Relaxed structures from a DFT study of the reaction InCH3(g) → InCH3* (adsorption of a growth species) on clean GaAs(001)-β2(2×4)

They can include metastable forms and reference structures, such as a clean host or a free molecule. Learned potentials proposed many of the starting structures, and made any amorphous part.

A slab (As56CGa44H27In), relaxed in r2SCAN+rVV10 with the first 56 atoms held:
129
Lattice="15.9741 0 0 0 15.9741 0 0 0 25" pbc="T T F"
H 0.833 0 6
H 3.16 0 6
H 7.154 0 6
H 8.82 0 6
H 11.147 0 6
H 15.141 0 6
H 3.16 3.994 6
H 4.827 3.994 6
H 7.154 3.994 6
H 11.147 3.994 6
H 12.814 3.994 6
H 15.141 3.994 6
H 0.833 7.987 6
H 3.16 7.987 6
H 7.154 7.987 6
H 8.82 7.987 6
H 11.147 7.987 6
H 15.141 7.987 6
H 3.16 11.981 6
H 4.827 11.981 6
H 7.154 11.981 6
H 11.147 11.981 6
H 12.814 11.981 6
H 15.141 11.981 6
As 1.997 0 6.994
As 5.99 0 6.994
As 9.984 0 6.994
As 13.977 0 6.994
As 1.997 3.994 6.994
As 5.99 3.994 6.994
As 9.984 3.994 6.994
As 13.977 3.994 6.994
As 1.997 7.987 6.994
As 5.99 7.987 6.994
As 9.984 7.987 6.994
As 13.977 7.987 6.994
As 1.997 11.981 6.994
As 5.99 11.981 6.994
As 9.984 11.981 6.994
As 13.977 11.981 6.994
Ga 1.997 1.997 8.406
Ga 5.99 1.997 8.406
Ga 9.984 1.997 8.406
Ga 13.977 1.997 8.406
Ga 1.997 5.99 8.406
Ga 5.99 5.99 8.406
Ga 9.984 5.99 8.406
Ga 13.977 5.99 8.406
Ga 1.997 9.984 8.406
Ga 5.99 9.984 8.406
Ga 9.984 9.984 8.406
Ga 13.977 9.984 8.406
Ga 1.997 13.977 8.406
Ga 5.99 13.977 8.406
Ga 9.984 13.977 8.406
Ga 13.977 13.977 8.406
As 11.965 9.953 9.75
As 4.016 2.011 9.81
As 11.976 1.962 9.757
As 0.049 2.073 9.761
As 8.006 2.08 9.801
As 8.006 5.923 9.806
As 4.016 5.985 9.818
As 4.014 9.991 9.816
As 0.041 10.06 9.785
As 8.003 10.07 9.798
As 8.005 13.89 9.807
As 4.015 13.964 9.814
As 15.958 5.932 9.904
As 12.047 5.962 9.883
As 15.953 13.941 9.909
As 12.047 13.992 9.892
Ga 8.059 -0.001 11.061
Ga 8.07 8.005 11.081
Ga 4.088 0.001 11.156
Ga 12.328 0.08 11.231
Ga 15.792 0.109 11.176
Ga 4.104 7.989 11.175
Ga 12.214 8.024 11.188
Ga 15.884 8.063 11.165
Ga 12.195 3.876 11.278
Ga 4.121 3.996 11.294
Ga 8.061 4 11.338
Ga 12.065 11.901 11.251
Ga 4.127 11.977 11.297
Ga 15.932 3.906 11.369
Ga 0.03 11.917 11.377
Ga 8.057 11.971 11.356
As 10.151 0.021 12.409
As 10.122 8.037 12.427
As 1.961 0.015 12.457
As 6.097 0 12.464
As 1.987 8 12.506
As 6.115 7.997 12.48
As 14.028 8.705 12.696
As 13.975 11.237 12.703
As 14.077 0.731 12.822
As 14.037 3.269 12.82
As 2.11 3.989 12.773
As 6.086 3.998 12.847
As 10.093 3.987 12.764
As 10.056 11.943 12.774
As 2.127 11.972 12.806
As 6.081 11.967 12.854
Ga 2.701 1.851 13.829
Ga 9.474 1.856 13.81
Ga 2.719 6.122 13.835
Ga 9.5 6.148 13.781
Ga 2.694 14.145 13.818
Ga 9.511 14.112 13.761
Ga 2.752 9.838 13.866
Ga 6.1 1.794 14.1
Ga 6.141 6.199 14.112
Ga 6.217 9.773 14.139
Ga 10.08 9.808 14.135
Ga 6.104 14.17 14.09
In 12.647 9.897 14.926
As 8.044 1.235 15.611
As 4.158 1.253 15.614
As 4.186 6.722 15.614
As 8.101 6.753 15.615
As 4.223 9.232 15.626
As 8.163 9.263 15.609
As 4.159 14.72 15.604
As 8.067 14.699 15.576
H 15.129 10.004 16.04
C 14.142 9.921 16.492
H 14.079 8.996 17.066
H 13.971 10.767 17.157

A slab (As56CGa44H27In), relaxed in r2SCAN+rVV10 with the first 56 atoms held:
129
Lattice="15.9741 0 0 0 15.9741 0 0 0 25" pbc="T T F"
H 0.833 0 6
H 3.16 0 6
H 7.154 0 6
H 8.82 0 6
H 11.147 0 6
H 15.141 0 6
H 3.16 3.994 6
H 4.827 3.994 6
H 7.154 3.994 6
H 11.147 3.994 6
H 12.814 3.994 6
H 15.141 3.994 6
H 0.833 7.987 6
H 3.16 7.987 6
H 7.154 7.987 6
H 8.82 7.987 6
H 11.147 7.987 6
H 15.141 7.987 6
H 3.16 11.981 6
H 4.827 11.981 6
H 7.154 11.981 6
H 11.147 11.981 6
H 12.814 11.981 6
H 15.141 11.981 6
As 1.997 0 6.994
As 5.99 0 6.994
As 9.984 0 6.994
As 13.977 0 6.994
As 1.997 3.994 6.994
As 5.99 3.994 6.994
As 9.984 3.994 6.994
As 13.977 3.994 6.994
As 1.997 7.987 6.994
As 5.99 7.987 6.994
As 9.984 7.987 6.994
As 13.977 7.987 6.994
As 1.997 11.981 6.994
As 5.99 11.981 6.994
As 9.984 11.981 6.994
As 13.977 11.981 6.994
Ga 1.997 1.997 8.406
Ga 5.99 1.997 8.406
Ga 9.984 1.997 8.406
Ga 13.977 1.997 8.406
Ga 1.997 5.99 8.406
Ga 5.99 5.99 8.406
Ga 9.984 5.99 8.406
Ga 13.977 5.99 8.406
Ga 1.997 9.984 8.406
Ga 5.99 9.984 8.406
Ga 9.984 9.984 8.406
Ga 13.977 9.984 8.406
Ga 1.997 13.977 8.406
Ga 5.99 13.977 8.406
Ga 9.984 13.977 8.406
Ga 13.977 13.977 8.406
As 11.965 9.954 9.75
As 4.016 2.01 9.81
As 11.976 1.962 9.757
As 0.049 2.073 9.761
As 8.005 2.08 9.801
As 8.006 5.923 9.806
As 4.016 5.985 9.818
As 4.014 9.991 9.816
As 0.041 10.061 9.785
As 8.003 10.07 9.798
As 8.005 13.89 9.807
As 4.015 13.964 9.814
As 15.958 5.932 9.904
As 12.046 5.962 9.883
As 15.953 13.941 9.909
As 12.047 13.992 9.892
Ga 8.058 -0.001 11.061
Ga 8.07 8.005 11.081
Ga 4.088 0.001 11.156
Ga 12.328 0.08 11.232
Ga 15.792 0.109 11.176
Ga 4.104 7.989 11.176
Ga 12.215 8.024 11.187
Ga 15.885 8.063 11.164
Ga 12.195 3.876 11.278
Ga 4.12 3.996 11.294
Ga 8.062 3.999 11.338
Ga 12.066 11.901 11.253
Ga 4.127 11.977 11.297
Ga 15.932 3.906 11.369
Ga 0.029 11.917 11.377
Ga 8.057 11.971 11.356
As 10.151 0.02 12.41
As 10.123 8.037 12.426
As 1.961 0.015 12.457
As 6.097 0 12.465
As 1.987 7.999 12.506
As 6.115 7.997 12.48
As 14.029 8.705 12.695
As 13.975 11.236 12.706
As 14.077 0.732 12.822
As 14.037 3.269 12.82
As 2.109 3.989 12.773
As 6.086 3.998 12.847
As 10.093 3.987 12.765
As 10.056 11.943 12.775
As 2.127 11.972 12.806
As 6.081 11.967 12.854
Ga 2.7 1.851 13.83
Ga 9.474 1.856 13.811
Ga 2.719 6.122 13.834
Ga 9.5 6.148 13.78
Ga 2.695 14.144 13.818
Ga 9.511 14.112 13.762
Ga 2.751 9.838 13.867
Ga 6.1 1.794 14.1
Ga 6.14 6.199 14.112
Ga 6.216 9.774 14.139
Ga 10.079 9.808 14.133
Ga 6.104 14.17 14.091
In 12.647 9.879 14.929
As 8.044 1.235 15.611
As 4.158 1.252 15.614
As 4.185 6.722 15.613
As 8.102 6.754 15.614
As 4.223 9.232 15.627
As 8.163 9.263 15.608
As 4.159 14.719 15.604
As 8.067 14.699 15.577
H 14.999 10.432 16.198
C 14.133 9.846 16.503
H 14.435 8.812 16.67
H 13.721 10.254 17.425

A slab (As56CGa44H27In), relaxed in r2SCAN+rVV10 with the first 56 atoms held:
129
Lattice="15.9741 0 0 0 15.9741 0 0 0 25" pbc="T T F"
H 0.833 0 6
H 3.16 0 6
H 7.154 0 6
H 8.82 0 6
H 11.147 0 6
H 15.141 0 6
H 3.16 3.994 6
H 4.827 3.994 6
H 7.154 3.994 6
H 11.147 3.994 6
H 12.814 3.994 6
H 15.141 3.994 6
H 0.833 7.987 6
H 3.16 7.987 6
H 7.154 7.987 6
H 8.82 7.987 6
H 11.147 7.987 6
H 15.141 7.987 6
H 3.16 11.981 6
H 4.827 11.981 6
H 7.154 11.981 6
H 11.147 11.981 6
H 12.814 11.981 6
H 15.141 11.981 6
As 1.997 0 6.994
As 5.99 0 6.994
As 9.984 0 6.994
As 13.977 0 6.994
As 1.997 3.994 6.994
As 5.99 3.994 6.994
As 9.984 3.994 6.994
As 13.977 3.994 6.994
As 1.997 7.987 6.994
As 5.99 7.987 6.994
As 9.984 7.987 6.994
As 13.977 7.987 6.994
As 1.997 11.981 6.994
As 5.99 11.981 6.994
As 9.984 11.981 6.994
As 13.977 11.981 6.994
Ga 1.997 1.997 8.406
Ga 5.99 1.997 8.406
Ga 9.984 1.997 8.406
Ga 13.977 1.997 8.406
Ga 1.997 5.99 8.406
Ga 5.99 5.99 8.406
Ga 9.984 5.99 8.406
Ga 13.977 5.99 8.406
Ga 1.997 9.984 8.406
Ga 5.99 9.984 8.406
Ga 9.984 9.984 8.406
Ga 13.977 9.984 8.406
Ga 1.997 13.977 8.406
Ga 5.99 13.977 8.406
Ga 9.984 13.977 8.406
Ga 13.977 13.977 8.406
As 11.965 9.953 9.75
As 4.016 2.011 9.81
As 11.976 1.962 9.757
As 0.049 2.073 9.761
As 8.006 2.08 9.801
As 8.006 5.924 9.806
As 4.016 5.985 9.818
As 4.014 9.991 9.815
As 0.041 10.061 9.785
As 8.003 10.069 9.798
As 8.005 13.89 9.806
As 4.015 13.964 9.814
As 15.958 5.933 9.903
As 12.046 5.962 9.883
As 15.953 13.94 9.909
As 12.047 13.992 9.892
Ga 8.058 -0.001 11.06
Ga 8.07 8.005 11.082
Ga 4.087 0.001 11.156
Ga 12.328 0.08 11.232
Ga 15.792 0.109 11.176
Ga 4.104 7.989 11.176
Ga 12.213 8.024 11.188
Ga 15.884 8.063 11.165
Ga 12.195 3.876 11.278
Ga 4.121 3.996 11.294
Ga 8.062 4 11.338
Ga 12.063 11.901 11.253
Ga 4.126 11.977 11.296
Ga 15.932 3.906 11.369
Ga 0.03 11.917 11.378
Ga 8.056 11.971 11.356
As 10.151 0.021 12.409
As 10.122 8.038 12.428
As 1.961 0.014 12.457
As 6.097 0 12.464
As 1.987 8 12.506
As 6.115 7.997 12.481
As 14.028 8.702 12.695
As 13.974 11.234 12.703
As 14.077 0.732 12.822
As 14.038 3.269 12.819
As 2.11 3.989 12.773
As 6.087 3.998 12.847
As 10.093 3.988 12.764
As 10.055 11.943 12.775
As 2.127 11.972 12.806
As 6.081 11.967 12.854
Ga 2.701 1.851 13.829
Ga 9.474 1.857 13.81
Ga 2.719 6.122 13.834
Ga 9.5 6.149 13.781
Ga 2.694 14.144 13.818
Ga 9.511 14.113 13.76
Ga 2.753 9.838 13.866
Ga 6.1 1.795 14.1
Ga 6.141 6.2 14.113
Ga 6.217 9.774 14.139
Ga 10.081 9.809 14.137
Ga 6.104 14.17 14.09
In 12.65 9.898 14.925
As 8.044 1.236 15.611
As 4.158 1.253 15.614
As 4.186 6.721 15.614
As 8.101 6.754 15.616
As 4.223 9.232 15.627
As 8.163 9.263 15.61
As 4.159 14.72 15.604
As 8.066 14.7 15.576
H 15.133 9.938 16.038
C 14.144 9.911 16.492
H 14.041 9.01 17.096
H 14.009 10.786 17.129

A slab (As56CGa44H27In), relaxed in r2SCAN+rVV10 with the first 56 atoms held:
129
Lattice="15.9741 0 0 0 15.9741 0 0 0 25" pbc="T T F"
H 0.833 0 6
H 3.16 0 6
H 7.154 0 6
H 8.82 0 6
H 11.147 0 6
H 15.141 0 6
H 3.16 3.994 6
H 4.827 3.994 6
H 7.154 3.994 6
H 11.147 3.994 6
H 12.814 3.994 6
H 15.141 3.994 6
H 0.833 7.987 6
H 3.16 7.987 6
H 7.154 7.987 6
H 8.82 7.987 6
H 11.147 7.987 6
H 15.141 7.987 6
H 3.16 11.981 6
H 4.827 11.981 6
H 7.154 11.981 6
H 11.147 11.981 6
H 12.814 11.981 6
H 15.141 11.981 6
As 1.997 0 6.994
As 5.99 0 6.994
As 9.984 0 6.994
As 13.977 0 6.994
As 1.997 3.994 6.994
As 5.99 3.994 6.994
As 9.984 3.994 6.994
As 13.977 3.994 6.994
As 1.997 7.987 6.994
As 5.99 7.987 6.994
As 9.984 7.987 6.994
As 13.977 7.987 6.994
As 1.997 11.981 6.994
As 5.99 11.981 6.994
As 9.984 11.981 6.994
As 13.977 11.981 6.994
Ga 1.997 1.997 8.406
Ga 5.99 1.997 8.406
Ga 9.984 1.997 8.406
Ga 13.977 1.997 8.406
Ga 1.997 5.99 8.406
Ga 5.99 5.99 8.406
Ga 9.984 5.99 8.406
Ga 13.977 5.99 8.406
Ga 1.997 9.984 8.406
Ga 5.99 9.984 8.406
Ga 9.984 9.984 8.406
Ga 13.977 9.984 8.406
Ga 1.997 13.977 8.406
Ga 5.99 13.977 8.406
Ga 9.984 13.977 8.406
Ga 13.977 13.977 8.406
As 11.976 1.953 9.75
As 11.976 9.99 9.736
As 4.015 2.011 9.813
As 0.046 2.077 9.769
As 8.007 2.09 9.804
As 8.001 5.905 9.796
As 4.014 5.982 9.817
As 0.042 10.04 9.781
As 4.015 9.983 9.819
As 8.002 10.069 9.793
As 8.005 13.903 9.802
As 4.015 13.961 9.814
As 15.959 5.938 9.895
As 12.039 5.98 9.884
As 15.947 13.928 9.919
As 12.056 13.982 9.913
Ga 8.055 0.01 11.062
Ga 8.04 7.985 11.051
Ga 4.081 0 11.156
Ga 12.329 0.082 11.243
Ga 15.782 0.111 11.183
Ga 4.086 7.98 11.185
Ga 12.23 8.079 11.159
Ga 15.832 8.052 11.178
Ga 12.13 3.873 11.259
Ga 4.123 3.996 11.3
Ga 12.187 11.883 11.289
Ga 4.111 11.971 11.295
Ga 8.052 11.984 11.336
Ga 15.948 3.926 11.363
Ga 8.068 4.005 11.358
Ga 15.919 11.88 11.38
As 10.146 0.011 12.413
As 10.106 8.005 12.355
As 1.954 0.008 12.459
As 6.093 0.001 12.464
As 1.964 7.98 12.51
As 6.111 7.974 12.477
As 14.012 8.649 12.742
As 14.065 0.781 12.838
As 14.011 3.337 12.778
As 2.113 3.993 12.786
As 6.09 4.002 12.85
As 10.092 4.012 12.752
As 14.009 11.207 12.85
As 2.101 11.963 12.781
As 6.082 11.972 12.849
As 10.083 11.99 12.763
Ga 2.699 1.845 13.827
Ga 9.504 1.876 13.791
Ga 2.745 6.125 13.849
Ga 2.729 9.834 13.849
Ga 9.489 9.841 13.781
Ga 2.684 14.123 13.807
Ga 9.478 14.134 13.795
Ga 10.111 6.204 14.005
Ga 6.102 1.802 14.094
Ga 6.251 6.192 14.128
Ga 6.15 9.765 14.114
Ga 6.097 14.177 14.095
H 15.5 6.001 14.36
In 12.828 6.329 14.481
C 14.854 6.082 15.237
As 4.159 1.246 15.608
As 8.056 1.268 15.594
As 4.247 6.72 15.604
As 8.242 6.696 15.573
As 4.205 9.231 15.621
As 8.121 9.199 15.617
As 4.146 14.712 15.596
As 8.045 14.731 15.603
H 14.937 5.178 15.84
H 15.133 6.965 15.812

A slab (As56CGa44H27In), relaxed in r2SCAN+rVV10 with the first 56 atoms held:
129
Lattice="15.9741 0 0 0 15.9741 0 0 0 25" pbc="T T F"
H 0.833 0 6
H 3.16 0 6
H 7.154 0 6
H 8.82 0 6
H 11.147 0 6
H 15.141 0 6
H 3.16 3.994 6
H 4.827 3.994 6
H 7.154 3.994 6
H 11.147 3.994 6
H 12.814 3.994 6
H 15.141 3.994 6
H 0.833 7.987 6
H 3.16 7.987 6
H 7.154 7.987 6
H 8.82 7.987 6
H 11.147 7.987 6
H 15.141 7.987 6
H 3.16 11.981 6
H 4.827 11.981 6
H 7.154 11.981 6
H 11.147 11.981 6
H 12.814 11.981 6
H 15.141 11.981 6
As 1.997 0 6.994
As 5.99 0 6.994
As 9.984 0 6.994
As 13.977 0 6.994
As 1.997 3.994 6.994
As 5.99 3.994 6.994
As 9.984 3.994 6.994
As 13.977 3.994 6.994
As 1.997 7.987 6.994
As 5.99 7.987 6.994
As 9.984 7.987 6.994
As 13.977 7.987 6.994
As 1.997 11.981 6.994
As 5.99 11.981 6.994
As 9.984 11.981 6.994
As 13.977 11.981 6.994
Ga 1.997 1.997 8.406
Ga 5.99 1.997 8.406
Ga 9.984 1.997 8.406
Ga 13.977 1.997 8.406
Ga 1.997 5.99 8.406
Ga 5.99 5.99 8.406
Ga 9.984 5.99 8.406
Ga 13.977 5.99 8.406
Ga 1.997 9.984 8.406
Ga 5.99 9.984 8.406
Ga 9.984 9.984 8.406
Ga 13.977 9.984 8.406
Ga 1.997 13.977 8.406
Ga 5.99 13.977 8.406
Ga 9.984 13.977 8.406
Ga 13.977 13.977 8.406
As 11.971 1.933 9.742
As 4.011 2.005 9.813
As 0.038 2.106 9.782
As 7.997 2.051 9.792
As 8.002 5.902 9.799
As 4.015 5.979 9.816
As 4.019 9.985 9.814
As 8.011 10.033 9.81
As 11.979 9.958 9.755
As 0.05 10.079 9.76
As 8.005 13.872 9.802
As 4.015 13.956 9.814
As 12.041 6.02 9.889
As 15.958 5.992 9.896
As 12.056 13.979 9.911
As 15.95 13.965 9.915
Ga 8.099 7.956 11.102
Ga 8.045 15.948 11.062
Ga 15.775 0.142 11.199
Ga 12.056 3.89 11.184
Ga 4.109 7.982 11.176
Ga 12.319 8.087 11.248
Ga 15.807 8.121 11.184
Ga 4.072 15.967 11.156
Ga 12.321 0.073 11.252
Ga 4.098 3.992 11.295
Ga 7.975 3.971 11.31
Ga 12.207 11.874 11.277
Ga 4.119 11.967 11.297
Ga 8.064 11.952 11.345
Ga 0.005 3.988 11.353
Ga 15.927 11.921 11.358
As 10.182 7.94 12.43
As 10.139 15.92 12.41
As 1.946 0.009 12.466
As 1.978 7.999 12.473
As 6.128 7.964 12.478
As 6.084 15.957 12.465
As 13.957 3.376 12.692
As 9.995 3.941 12.685
As 2.101 4.002 12.802
As 14.087 8.725 12.825
As 14.045 11.265 12.82
As 10.095 11.938 12.772
As 2.106 11.966 12.77
As 14.042 0.812 12.86
As 6.052 3.985 12.854
As 6.088 11.954 12.852
Ga 2.691 1.844 13.834
Ga 9.468 1.811 13.756
Ga 2.736 6.155 13.828
Ga 2.73 9.836 13.839
Ga 9.51 9.789 13.817
Ga 2.68 14.116 13.807
Ga 9.473 14.073 13.805
Ga 10.05 6.115 14.045
Ga 6.094 1.782 14.096
Ga 6.213 6.181 14.127
Ga 6.149 9.748 14.124
Ga 6.089 14.158 14.097
In 12.223 4.629 14.739
H 12.316 1.992 15.537
As 4.154 1.24 15.613
As 8.053 1.244 15.589
As 8.183 6.649 15.592
As 4.216 6.723 15.603
As 4.194 9.231 15.621
As 8.105 9.159 15.633
As 4.138 14.706 15.597
As 8.037 14.707 15.604
C 12.362 2.925 16.099
H 13.325 2.97 16.609
H 11.557 2.961 16.834

A slab (As56CGa44H27In), relaxed in r2SCAN+rVV10 with the first 56 atoms held:
129
Lattice="15.9741 0 0 0 15.9741 0 0 0 25" pbc="T T F"
H 0.833 0 6
H 3.16 0 6
H 7.154 0 6
H 8.82 0 6
H 11.147 0 6
H 15.141 0 6
H 3.16 3.994 6
H 4.827 3.994 6
H 7.154 3.994 6
H 11.147 3.994 6
H 12.814 3.994 6
H 15.141 3.994 6
H 0.833 7.987 6
H 3.16 7.987 6
H 7.154 7.987 6
H 8.82 7.987 6
H 11.147 7.987 6
H 15.141 7.987 6
H 3.16 11.981 6
H 4.827 11.981 6
H 7.154 11.981 6
H 11.147 11.981 6
H 12.814 11.981 6
H 15.141 11.981 6
As 1.997 0 6.994
As 5.99 0 6.994
As 9.984 0 6.994
As 13.977 0 6.994
As 1.997 3.994 6.994
As 5.99 3.994 6.994
As 9.984 3.994 6.994
As 13.977 3.994 6.994
As 1.997 7.987 6.994
As 5.99 7.987 6.994
As 9.984 7.987 6.994
As 13.977 7.987 6.994
As 1.997 11.981 6.994
As 5.99 11.981 6.994
As 9.984 11.981 6.994
As 13.977 11.981 6.994
Ga 1.997 1.997 8.406
Ga 5.99 1.997 8.406
Ga 9.984 1.997 8.406
Ga 13.977 1.997 8.406
Ga 1.997 5.99 8.406
Ga 5.99 5.99 8.406
Ga 9.984 5.99 8.406
Ga 13.977 5.99 8.406
Ga 1.997 9.984 8.406
Ga 5.99 9.984 8.406
Ga 9.984 9.984 8.406
Ga 13.977 9.984 8.406
Ga 1.997 13.977 8.406
Ga 5.99 13.977 8.406
Ga 9.984 13.977 8.406
Ga 13.977 13.977 8.406
As 11.976 1.952 9.75
As 11.977 9.986 9.737
As 4.015 2.01 9.812
As 0.045 2.076 9.769
As 8.007 2.09 9.804
As 8.001 5.905 9.795
As 4.014 5.982 9.817
As 0.043 10.041 9.78
As 4.015 9.983 9.819
As 8.002 10.069 9.793
As 8.005 13.904 9.802
As 4.015 13.962 9.814
As 15.96 5.939 9.895
As 12.038 5.979 9.884
As 15.947 13.929 9.92
As 12.057 13.982 9.914
Ga 8.042 7.985 11.049
Ga 8.055 0.01 11.063
Ga 4.08 0 11.157
Ga 12.33 0.081 11.242
Ga 15.781 0.111 11.185
Ga 4.086 7.98 11.186
Ga 12.23 8.075 11.163
Ga 15.832 8.052 11.176
Ga 12.129 3.873 11.258
Ga 4.125 3.996 11.298
Ga 12.188 11.88 11.289
Ga 4.111 11.972 11.294
Ga 8.052 11.984 11.335
Ga 15.95 3.927 11.362
Ga 8.069 4.006 11.359
Ga 15.918 11.879 11.382
As 10.148 0.011 12.413
As 10.105 8.003 12.355
As 1.953 0.008 12.46
As 6.093 0.001 12.464
As 1.964 7.98 12.509
As 6.112 7.975 12.475
As 14.015 8.642 12.744
As 14.063 0.78 12.841
As 14.011 3.337 12.775
As 2.115 3.992 12.783
As 6.091 4.001 12.849
As 10.092 4.013 12.753
As 2.102 11.963 12.782
As 6.081 11.973 12.848
As 10.083 11.989 12.763
As 14.009 11.202 12.851
Ga 2.7 1.845 13.827
Ga 9.505 1.877 13.791
Ga 2.746 6.123 13.846
Ga 2.728 9.834 13.849
Ga 9.487 9.84 13.78
Ga 2.685 14.123 13.809
Ga 9.478 14.134 13.794
Ga 10.106 6.205 14.008
Ga 6.103 1.802 14.094
Ga 6.249 6.192 14.125
Ga 6.149 9.766 14.112
Ga 6.097 14.178 14.096
H 15.485 5.945 14.436
In 12.816 6.305 14.481
C 14.819 6.075 15.292
As 4.16 1.246 15.608
As 8.057 1.267 15.593
As 4.246 6.719 15.602
As 8.236 6.698 15.573
As 4.205 9.229 15.619
As 8.118 9.2 15.616
As 4.147 14.713 15.597
As 8.046 14.731 15.603
H 15.094 6.978 15.838
H 14.877 5.196 15.935
